Relaxed structures from a DFT study of H2S adsorbed on Si(111), with one OH on each top Si atom

They can include metastable forms and reference structures, such as a clean host or a free molecule. Learned potentials proposed many of the starting structures, and made any amorphous part.

A slab (H20O9SSi54), relaxed in r2SCAN+rVV10 with the first 27 atoms held:
84
Lattice="11.531 0 0 -5.7655 9.9862 0 0 0 28" pbc="T T F"
H 1.922 1.11 5
H 5.765 1.11 5
H 9.609 1.11 5
H 0 4.439 5
H 3.844 4.439 5
H 7.687 4.439 5
H -1.922 7.768 5
H 1.922 7.768 5
H 5.765 7.768 5
Si 1.922 1.11 6.495
Si 5.766 1.11 6.495
Si 9.609 1.11 6.495
Si 0 4.438 6.495
Si 3.844 4.438 6.495
Si 7.687 4.438 6.495
Si -1.922 7.767 6.495
Si 1.922 7.767 6.495
Si 5.766 7.767 6.495
Si 0 0 7.28
Si 3.844 0 7.28
Si 7.687 0 7.28
Si -1.922 3.329 7.28
Si 1.922 3.329 7.28
Si 5.766 3.329 7.28
Si -3.844 6.657 7.28
Si 0 6.657 7.28
Si 3.844 6.657 7.28
Si -0.004 0.011 9.63
Si 3.848 0.011 9.63
Si -1.911 3.322 9.631
Si 1.922 3.327 9.639
Si 5.754 3.322 9.632
Si 7.687 6.649 9.61
Si 0.002 6.663 9.628
Si 3.841 6.663 9.628
Si 1.922 9.984 9.628
Si 7.688 2.22 10.396
Si -1.922 5.546 10.391
Si 1.922 5.549 10.416
Si 5.766 5.547 10.393
Si -3.843 8.869 10.361
Si -0.001 8.88 10.422
Si 3.846 8.88 10.421
Si 0.009 2.221 10.459
Si 3.836 2.221 10.461
Si 7.687 2.191 12.74
Si -1.931 5.523 12.735
Si 5.774 5.524 12.737
Si -3.843 8.833 12.688
Si 0.013 2.194 12.838
Si 3.83 2.193 12.841
Si 1.921 5.532 12.771
Si -0.005 8.856 12.779
Si 3.85 8.856 12.778
Si -0.015 4.439 13.545
Si 3.858 4.438 13.546
Si 7.687 4.398 13.521
Si -1.939 7.732 13.517
Si 5.786 7.734 13.518
Si 1.921 1.003 13.579
Si 5.78 1.084 13.559
Si 9.595 1.085 13.558
Si 1.923 7.745 13.551
O 1.917 0.602 15.191
O 5.847 0.986 15.225
O 9.528 0.985 15.223
O 7.688 4.259 15.188
O -0.098 4.475 15.221
O 3.939 4.476 15.222
O -1.994 7.611 15.183
O 1.925 7.623 15.214
O 5.845 7.62 15.184
H -0.22 5.358 15.592
H 4.067 5.358 15.593
H -2.173 8.44 15.642
H 6.044 8.449 15.636
H 5.99 1.823 15.679
H 9.395 1.824 15.678
H 7.691 5.094 15.669
H 1.936 8.462 15.69
H 1.918 1.311 15.872
H 0.958 3.487 16.665
H 2.88 3.489 16.66
S 1.921 2.885 17.397

A slab (H20O9SSi54), relaxed in r2SCAN+rVV10 with the first 27 atoms held:
84
Lattice="11.531 0 0 -5.7655 9.9862 0 0 0 28" pbc="T T F"
H 1.922 1.11 5
H 5.765 1.11 5
H 9.609 1.11 5
H 0 4.439 5
H 3.844 4.439 5
H 7.687 4.439 5
H -1.922 7.768 5
H 1.922 7.768 5
H 5.765 7.768 5
Si 1.922 1.11 6.495
Si 5.766 1.11 6.495
Si 9.609 1.11 6.495
Si 0 4.438 6.495
Si 3.844 4.438 6.495
Si 7.687 4.438 6.495
Si -1.922 7.767 6.495
Si 1.922 7.767 6.495
Si 5.766 7.767 6.495
Si 0 0 7.28
Si 3.844 0 7.28
Si 7.687 0 7.28
Si -1.922 3.329 7.28
Si 1.922 3.329 7.28
Si 5.766 3.329 7.28
Si -3.844 6.657 7.28
Si 0 6.657 7.28
Si 3.844 6.657 7.28
Si 0.001 0.005 9.628
Si 7.69 0.005 9.626
Si -1.92 3.328 9.629
Si 1.921 3.34 9.631
Si 5.772 3.335 9.627
Si 0.009 6.649 9.632
Si 3.841 6.655 9.636
Si 7.679 6.655 9.632
Si -1.925 9.977 9.615
Si 0.005 2.223 10.419
Si 3.847 2.212 10.368
Si 7.69 2.222 10.422
Si -1.924 5.549 10.405
Si 5.758 5.547 10.44
Si -3.845 8.875 10.41
Si 0 8.875 10.388
Si 3.846 8.878 10.407
Si 1.929 5.55 10.46
Si 3.851 2.176 12.698
Si -0.011 8.85 12.731
Si 0.013 2.2 12.775
Si 7.692 2.197 12.78
Si -1.93 5.521 12.753
Si 1.931 5.524 12.84
Si 5.748 5.519 12.807
Si -3.845 8.852 12.763
Si 3.844 8.86 12.757
Si 1.947 1.083 13.528
Si 5.759 1.071 13.516
Si 9.622 1.082 13.546
Si -1.922 7.731 13.529
Si 5.762 7.749 13.546
Si 1.91 7.772 13.537
Si 3.847 4.341 13.571
Si -0.019 4.412 13.56
Si 7.684 4.412 13.556
O 5.727 0.933 15.183
O 2.019 1.008 15.195
O 9.64 0.951 15.21
O 3.861 3.988 15.196
O -0.092 4.304 15.226
O 7.7 4.313 15.223
O -1.899 7.61 15.197
O 5.779 7.697 15.216
O 1.855 7.826 15.217
H 2.256 1.84 15.621
H 1.65 8.7 15.573
H 5.637 1.769 15.655
H 9.725 1.784 15.687
H -0.298 5.131 15.676
H 7.634 5.155 15.686
H -1.918 8.451 15.667
H 5.793 8.555 15.656
H 3.93 4.722 15.841
H 3.231 7.055 16.467
S 3.996 6.37 17.349
H 2.916 5.928 18.016

A slab (H20O9SSi54), relaxed in r2SCAN+rVV10 with the first 27 atoms held:
84
Lattice="11.531 0 0 -5.7655 9.9862 0 0 0 28" pbc="T T F"
H 1.922 1.11 5
H 5.765 1.11 5
H 9.609 1.11 5
H 0 4.439 5
H 3.844 4.439 5
H 7.687 4.439 5
H -1.922 7.768 5
H 1.922 7.768 5
H 5.765 7.768 5
Si 1.922 1.11 6.495
Si 5.766 1.11 6.495
Si 9.609 1.11 6.495
Si 0 4.438 6.495
Si 3.844 4.438 6.495
Si 7.687 4.438 6.495
Si -1.922 7.767 6.495
Si 1.922 7.767 6.495
Si 5.766 7.767 6.495
Si 0 0 7.28
Si 3.844 0 7.28
Si 7.687 0 7.28
Si -1.922 3.329 7.28
Si 1.922 3.329 7.28
Si 5.766 3.329 7.28
Si -3.844 6.657 7.28
Si 0 6.657 7.28
Si 3.844 6.657 7.28
Si 0 0.006 9.626
Si 7.685 0.006 9.628
Si 1.916 3.336 9.626
Si 5.77 3.34 9.63
Si 9.608 3.328 9.629
Si 0.01 6.656 9.632
Si 3.847 6.654 9.635
Si 7.678 6.651 9.633
Si -1.918 9.975 9.615
Si -0.001 2.222 10.421
Si 3.843 2.212 10.36
Si 7.685 2.223 10.424
Si -1.919 5.55 10.401
Si 1.931 5.548 10.441
Si -3.842 8.875 10.394
Si 0.003 8.875 10.415
Si 3.843 8.878 10.4
Si 5.76 5.55 10.463
Si 3.84 2.176 12.686
Si -1.912 5.52 12.747
Si -3.833 8.851 12.74
Si 3.843 8.86 12.747
Si 0 2.197 12.779
Si 7.678 2.2 12.782
Si 1.94 5.519 12.809
Si 5.757 5.523 12.844
Si 0.002 8.852 12.77
Si 1.937 1.076 13.516
Si 5.74 1.086 13.529
Si 9.603 1.078 13.543
Si -1.921 7.727 13.531
Si 1.93 7.75 13.547
Si 5.773 7.773 13.537
Si 3.841 4.336 13.568
Si 0.002 4.412 13.555
Si 7.711 4.415 13.562
O 9.598 0.928 15.207
O 1.985 0.965 15.184
O 5.657 1.024 15.195
O 3.822 3.964 15.191
O -0.022 4.313 15.221
O 7.789 4.323 15.228
O -1.945 7.59 15.198
O 1.929 7.703 15.217
O 5.806 7.83 15.217
H 2.134 1.803 15.636
H 5.411 1.859 15.611
H 5.953 8.715 15.575
H 9.552 1.757 15.696
H 8.026 5.147 15.667
H 0.031 5.156 15.685
H -1.932 8.425 15.678
H 1.942 8.562 15.654
H 3.753 4.693 15.843
H 4.462 7.016 16.471
S 3.697 6.33 17.352
H 4.776 5.872 18.011

A slab (H20O9SSi54), relaxed in r2SCAN+rVV10 with the first 27 atoms held:
84
Lattice="11.531 0 0 -5.7655 9.9862 0 0 0 28" pbc="T T F"
H 1.922 1.11 5
H 5.765 1.11 5
H 9.609 1.11 5
H 0 4.439 5
H 3.844 4.439 5
H 7.687 4.439 5
H -1.922 7.768 5
H 1.922 7.768 5
H 5.765 7.768 5
Si 1.922 1.11 6.495
Si 5.766 1.11 6.495
Si 9.609 1.11 6.495
Si 0 4.438 6.495
Si 3.844 4.438 6.495
Si 7.687 4.438 6.495
Si -1.922 7.767 6.495
Si 1.922 7.767 6.495
Si 5.766 7.767 6.495
Si 0 0 7.28
Si 3.844 0 7.28
Si 7.687 0 7.28
Si -1.922 3.329 7.28
Si 1.922 3.329 7.28
Si 5.766 3.329 7.28
Si -3.844 6.657 7.28
Si 0 6.657 7.28
Si 3.844 6.657 7.28
Si 3.832 0.011 9.631
Si 7.688 0.003 9.626
Si 1.935 3.343 9.635
Si 5.762 3.322 9.627
Si 9.602 3.334 9.621
Si 0.006 6.647 9.634
Si -3.829 6.661 9.63
Si 3.83 6.656 9.636
Si 5.769 9.97 9.616
Si 0.003 2.212 10.336
Si 7.686 2.22 10.417
Si -1.913 5.543 10.436
Si 5.771 5.55 10.372
Si -3.843 8.875 10.434
Si -0.009 8.876 10.375
Si 3.844 8.879 10.413
Si 3.846 2.224 10.451
Si 1.918 5.551 10.484
Si 0.002 2.181 12.652
Si 5.789 5.528 12.704
Si -0.024 8.854 12.71
Si 3.844 2.209 12.825
Si 7.694 2.197 12.773
Si -1.899 5.514 12.801
Si -3.848 8.857 12.799
Si 3.842 8.862 12.767
Si 1.92 5.534 12.879
Si 1.887 1.102 13.54
Si 5.78 1.057 13.534
Si 9.64 1.1 13.52
Si 7.689 4.416 13.54
Si 5.752 7.716 13.531
Si 1.895 7.8 13.546
Si 0 4.327 13.565
Si 3.899 4.445 13.569
Si -1.918 7.737 13.551
O 5.851 0.816 15.194
O 1.762 1.089 15.202
O 9.726 1.076 15.185
O -0.058 3.905 15.178
O 7.636 4.338 15.206
O 4.055 4.47 15.24
O 5.699 7.484 15.189
O -1.889 7.647 15.216
O 1.841 7.944 15.216
H 1.56 8.816 15.523
H 1.334 1.873 15.568
H 9.954 1.928 15.578
H 4.606 5.196 15.56
H 5.936 1.612 15.73
H 7.833 5.162 15.666
H 5.576 8.277 15.721
H -1.837 8.488 15.682
H 0.267 4.528 15.864
H 1.631 6.565 16.61
H 2.539 4.864 16.762
S 1.531 5.48 17.415
